Relaxed structures: P63mc GaN(10-10) on Fm-3m SrO(100)

5 cells of GaN(10-10) on 6 of SrO(100), with [0001] along [001]; the film is strained by −0.7% and −2.9% in the plane and +1.3% along its normal. The learned potential PET-MAD placed the film on the substrate, for up to three pairs of terminations. DFT then relaxed up to 6 Å on each side of the interface, with the rest of the substrate held and the rest of the film rigid, and the same atoms of each slab alone.

The interface (70 Ga, 70 N, 42 O and 42 Sr atoms), relaxed in r2SCAN+rVV10:
224
Lattice="3.6408 3.6408 0 -10.9224 10.9224 0 0 0 50.4" pbc="T T F"
Sr 0 0 7.312
Sr -3.641 3.641 7.312
Sr 0 3.641 7.312
Sr -7.282 7.282 7.312
Sr -3.641 7.282 7.312
Sr -7.282 10.922 7.312
O -1.821 5.457 7.382
O 1.819 5.457 7.382
O -5.462 9.098 7.382
O -1.821 9.098 7.382
O -9.103 12.738 7.382
O -5.462 12.738 7.382
O -0.001 0.001 9.863
Sr -1.82 1.822 9.862
Sr 1.821 1.822 9.862
O -3.642 3.642 9.863
O -0.001 3.642 9.863
Sr -5.461 5.463 9.862
Sr -1.82 5.463 9.862
O -7.283 7.283 9.863
O -3.642 7.283 9.863
Sr -9.102 9.104 9.862
Sr -5.461 9.104 9.862
O -7.283 10.924 9.863
Sr 0 0 12.443
O -1.82 1.82 12.443
O 1.82 1.82 12.443
Sr -3.641 3.641 12.443
Sr 0 3.641 12.443
O -5.461 5.461 12.443
O -1.82 5.461 12.443
Sr -7.282 7.282 12.443
Sr -3.641 7.282 12.443
O -9.102 9.102 12.443
O -5.461 9.102 12.443
Sr -7.282 10.922 12.443
O 0 0 15.018
Sr -1.82 1.82 15.018
Sr 1.82 1.82 15.018
O -3.641 3.641 15.018
O 0 3.641 15.018
Sr -5.461 5.461 15.018
Sr -1.82 5.461 15.018
O -7.282 7.282 15.018
O -3.641 7.282 15.018
Sr -9.102 9.102 15.018
Sr -5.461 9.102 15.018
O -7.282 10.922 15.018
Sr 0 0 17.592
O -1.82 1.82 17.592
O 1.82 1.82 17.592
Sr -3.641 3.641 17.592
Sr 0 3.641 17.592
O -5.461 5.461 17.592
O -1.82 5.461 17.592
Sr -7.282 7.282 17.592
Sr -3.641 7.282 17.592
O -9.102 9.102 17.592
O -5.461 9.102 17.592
Sr -7.282 10.922 17.592
Sr -1.816 1.837 20.114
O 0.02 3.659 20.12
Sr -5.444 5.465 20.114
O -3.623 7.301 20.121
Sr -9.097 9.107 20.124
O -7.268 10.935 20.131
Sr 1.8 1.828 20.18
O -3.629 3.653 20.169
Sr -1.807 5.474 20.169
Sr -5.454 9.082 20.179
O 3.62 3.63 20.253
O -3.652 10.902 20.252
O -1.81 5.475 22.504
O -5.569 9.053 22.509
O -9.15 12.633 22.511
Sr -3.614 3.671 22.68
Sr 3.619 3.632 22.792
Sr -3.649 10.898 22.792
Sr -7.284 10.918 22.916
Sr 0.017 3.691 23.14
Sr -3.593 7.3 23.133
O -9.036 9.17 23.33
O -1.875 2.06 23.464
O -5.228 5.413 23.459
Ga 1.079 5.998 25.331
Ga -1.296 8.373 25.328
Ga -5.581 12.634 25.274
N 1.844 2.647 25.423
N -0.313 4.74 25.401
N -2.556 6.983 25.399
N -4.649 9.142 25.424
N -6.909 11.309 25.373
Ga 3.096 3.882 25.879
Ga -3.414 10.392 25.881
N -3.257 4.038 26.098
Ga -1.87 5.426 26.18
N -7.635 8.469 26.295
Ga -6.23 9.808 26.261
N -9.75 10.582 26.292
Ga -8.412 11.988 26.258
N -1.05 1.923 26.444
Ga 0.316 3.281 26.389
N -5.371 6.245 26.441
Ga -4.015 7.612 26.386
Ga -0.061 7.235 28.043
N -1.43 5.866 28.106
N 0.771 3.704 28.232
N -3.592 8.067 28.231
N -5.789 10.245 28.155
Ga -4.446 11.63 28.195
N -7.975 12.429 28.154
Ga -6.588 13.772 28.193
Ga 2.105 5.088 28.273
Ga -2.207 9.401 28.271
N 0.053 0.773 29.13
Ga 1.42 2.15 29.126
N -2.182 3.009 29.124
Ga -0.795 4.366 29.114
N -4.287 5.114 29.123
Ga -2.93 6.502 29.114
N -6.523 7.348 29.13
Ga -5.146 8.716 29.126
N -8.689 9.53 29.137
Ga -7.318 10.901 29.11
N 1.861 2.604 30.952
Ga 3.232 3.974 30.964
N -0.324 4.789 30.952
Ga 1.048 6.158 30.964
N -2.509 6.973 30.952
Ga -1.137 8.343 30.964
N -4.693 9.158 30.952
Ga -3.321 10.527 30.964
N -6.877 11.342 30.952
Ga -5.506 12.712 30.964
N -1.051 1.876 31.925
Ga 0.319 3.247 31.913
N -3.235 4.06 31.925
Ga -1.865 5.431 31.913
N -5.42 6.245 31.925
Ga -4.05 7.616 31.913
N -7.604 8.429 31.925
Ga -6.234 9.8 31.913
N -9.789 10.614 31.925
Ga -8.419 11.985 31.913
N 0.768 3.697 33.744
N -1.416 5.881 33.744
N -3.601 8.066 33.744
N -5.785 10.25 33.744
N -7.97 12.434 33.744
Ga 2.14 5.066 33.756
Ga -0.045 7.251 33.756
Ga -2.229 9.435 33.756
Ga -4.414 11.62 33.756
Ga -6.598 13.804 33.756
N 0.041 0.784 34.717
Ga 1.411 2.155 34.705
N -2.143 2.968 34.717
Ga -0.773 4.339 34.705
N -4.327 5.153 34.717
Ga -2.958 6.524 34.705
N -6.512 7.337 34.717
Ga -5.142 8.708 34.705
N -8.697 9.522 34.717
Ga -7.327 10.893 34.705
N 1.861 2.604 36.536
Ga 3.232 3.974 36.548
N -0.324 4.789 36.536
Ga 1.048 6.158 36.548
N -2.509 6.973 36.536
Ga -1.137 8.343 36.548
N -4.693 9.158 36.536
Ga -3.321 10.527 36.548
N -6.877 11.342 36.536
Ga -5.506 12.712 36.548
N -1.051 1.876 37.509
Ga 0.319 3.247 37.497
N -3.235 4.06 37.509
Ga -1.865 5.431 37.497
N -5.42 6.245 37.509
Ga -4.05 7.616 37.497
N -7.604 8.429 37.509
Ga -6.234 9.8 37.497
N -9.789 10.614 37.509
Ga -8.419 11.985 37.497
N 0.778 3.701 39.325
N -1.406 5.886 39.325
N -3.591 8.07 39.325
N -5.775 10.255 39.325
N -7.96 12.439 39.325
Ga 2.152 5.075 39.35
Ga -0.033 7.259 39.35
Ga -2.217 9.444 39.35
Ga -4.401 11.628 39.35
Ga -6.586 13.813 39.35
Ga 1.401 2.139 40.234
Ga -0.784 4.323 40.234
Ga -2.968 6.508 40.234
Ga -5.153 8.692 40.234
Ga -7.337 10.877 40.234
N 0.039 0.777 40.305
N -2.145 2.961 40.305
N -4.33 5.146 40.305
N -6.514 7.33 40.305
N -8.699 9.515 40.305
N 1.881 2.614 42.119
N -0.303 4.798 42.119
N -2.488 6.983 42.119
N -4.672 9.167 42.119
N -6.857 11.352 42.119
Ga 3.244 3.98 42.216
Ga 1.059 6.164 42.216
Ga -1.125 8.349 42.216
Ga -3.31 10.533 42.216
Ga -5.494 12.718 42.216
Ga 0.202 3.118 42.791
Ga -1.983 5.302 42.791
Ga -4.167 7.487 42.791
Ga -6.352 9.671 42.791
Ga -8.536 11.856 42.791
N -1.059 1.862 43.089
N -3.243 4.046 43.089
N -5.428 6.231 43.089
N -7.612 8.415 43.089
N -9.797 10.599 43.089

The strained slab of P63mc GaN(10-10) alone (70 Ga and 70 N atoms), relaxed in r2SCAN+rVV10:
140
Lattice="3.6408 3.6408 0 -10.9224 10.9224 0 0 0 30.72" pbc="T T F"
N 1.856 2.603 6.507
N -0.328 4.788 6.507
N -2.513 6.972 6.507
N -4.697 9.157 6.507
N -6.882 11.341 6.507
Ga 3.116 3.862 6.787
Ga 0.931 6.047 6.787
Ga -1.253 8.231 6.787
Ga -3.438 10.416 6.787
Ga -5.622 12.601 6.787
Ga 0.333 3.264 7.369
Ga -1.851 5.449 7.369
Ga -4.036 7.633 7.369
Ga -6.22 9.818 7.369
Ga -8.405 12.002 7.369
N -1.031 1.9 7.47
N -3.216 4.084 7.47
N -5.4 6.269 7.47
N -7.585 8.453 7.47
N -9.769 10.638 7.47
N 0.769 3.701 9.29
N -1.415 5.886 9.29
N -3.6 8.07 9.29
N -5.785 10.255 9.29
N -7.969 12.439 9.29
Ga 2.13 5.062 9.351
Ga -0.055 7.246 9.351
Ga -2.239 9.431 9.351
Ga -4.424 11.615 9.351
Ga -6.608 13.8 9.351
Ga 1.423 2.171 10.238
Ga -0.761 4.356 10.238
Ga -2.946 6.54 10.238
Ga -5.13 8.725 10.238
Ga -7.315 10.909 10.238
N 0.05 0.797 10.265
N -2.135 2.982 10.265
N -4.319 5.166 10.265
N -6.503 7.351 10.265
N -8.688 9.535 10.266
N 1.862 2.613 12.082
Ga 3.234 3.983 12.094
N -0.322 4.798 12.082
Ga 1.049 6.167 12.094
N -2.507 6.982 12.082
Ga -1.135 8.352 12.094
N -4.691 9.167 12.082
Ga -3.32 10.536 12.094
N -6.876 11.351 12.082
Ga -5.504 12.721 12.094
Ga 0.321 3.256 13.043
Ga -1.864 5.44 13.043
Ga -4.048 7.625 13.043
Ga -6.233 9.809 13.043
Ga -8.417 11.994 13.043
N -1.049 1.885 13.055
N -3.233 4.069 13.055
N -5.418 6.254 13.055
N -7.602 8.438 13.055
N -9.787 10.623 13.055
N 0.77 3.705 14.874
Ga 2.142 5.075 14.886
N -1.415 5.89 14.874
Ga -0.043 7.259 14.886
N -3.599 8.075 14.874
Ga -2.227 9.444 14.886
N -5.783 10.259 14.874
Ga -4.412 11.629 14.886
N -7.968 12.443 14.874
Ga -6.596 13.813 14.886
N 0.043 0.793 15.847
Ga 1.413 2.164 15.835
N -2.141 2.977 15.847
Ga -0.771 4.348 15.835
N -4.326 5.162 15.847
Ga -2.956 6.533 15.835
N -6.51 7.346 15.847
Ga -5.14 8.717 15.835
N -8.695 9.53 15.847
Ga -7.325 10.902 15.835
N 1.862 2.613 17.666
Ga 3.234 3.983 17.678
N -0.322 4.798 17.666
Ga 1.049 6.167 17.678
N -2.507 6.982 17.666
Ga -1.135 8.352 17.678
N -4.691 9.167 17.666
Ga -3.32 10.536 17.678
N -6.876 11.351 17.666
Ga -5.504 12.721 17.678
N -1.049 1.885 18.64
Ga 0.321 3.256 18.627
N -3.233 4.069 18.64
Ga -1.864 5.44 18.627
N -5.418 6.254 18.64
Ga -4.048 7.625 18.627
N -7.602 8.438 18.64
Ga -6.233 9.809 18.627
N -9.787 10.623 18.64
Ga -8.417 11.994 18.627
N 0.78 3.71 20.455
Ga 2.154 5.084 20.481
N -1.405 5.895 20.455
Ga -0.031 7.268 20.481
N -3.589 8.079 20.455
Ga -2.215 9.453 20.481
N -5.774 10.264 20.455
Ga -4.4 11.637 20.481
N -7.958 12.448 20.455
Ga -6.584 13.822 20.481
N 0.041 0.786 21.436
Ga 1.402 2.148 21.365
N -2.144 2.97 21.436
Ga -0.782 4.332 21.365
N -4.328 5.155 21.436
Ga -2.966 6.517 21.365
N -6.513 7.339 21.436
Ga -5.151 8.701 21.365
N -8.697 9.524 21.436
Ga -7.335 10.886 21.365
N 1.883 2.623 23.249
N -0.302 4.807 23.249
N -2.486 6.992 23.249
N -4.67 9.176 23.249
N -6.855 11.361 23.249
Ga 3.246 3.989 23.346
Ga 1.061 6.173 23.346
Ga -1.123 8.357 23.346
Ga -3.308 10.542 23.346
Ga -5.492 12.726 23.346
Ga 0.203 3.127 23.922
Ga -1.981 5.311 23.922
Ga -4.166 7.496 23.922
Ga -6.35 9.68 23.922
Ga -8.534 11.864 23.922
N -1.057 1.871 24.22
N -3.241 4.055 24.22
N -5.426 6.239 24.22
N -7.61 8.424 24.22
N -9.795 10.608 24.22
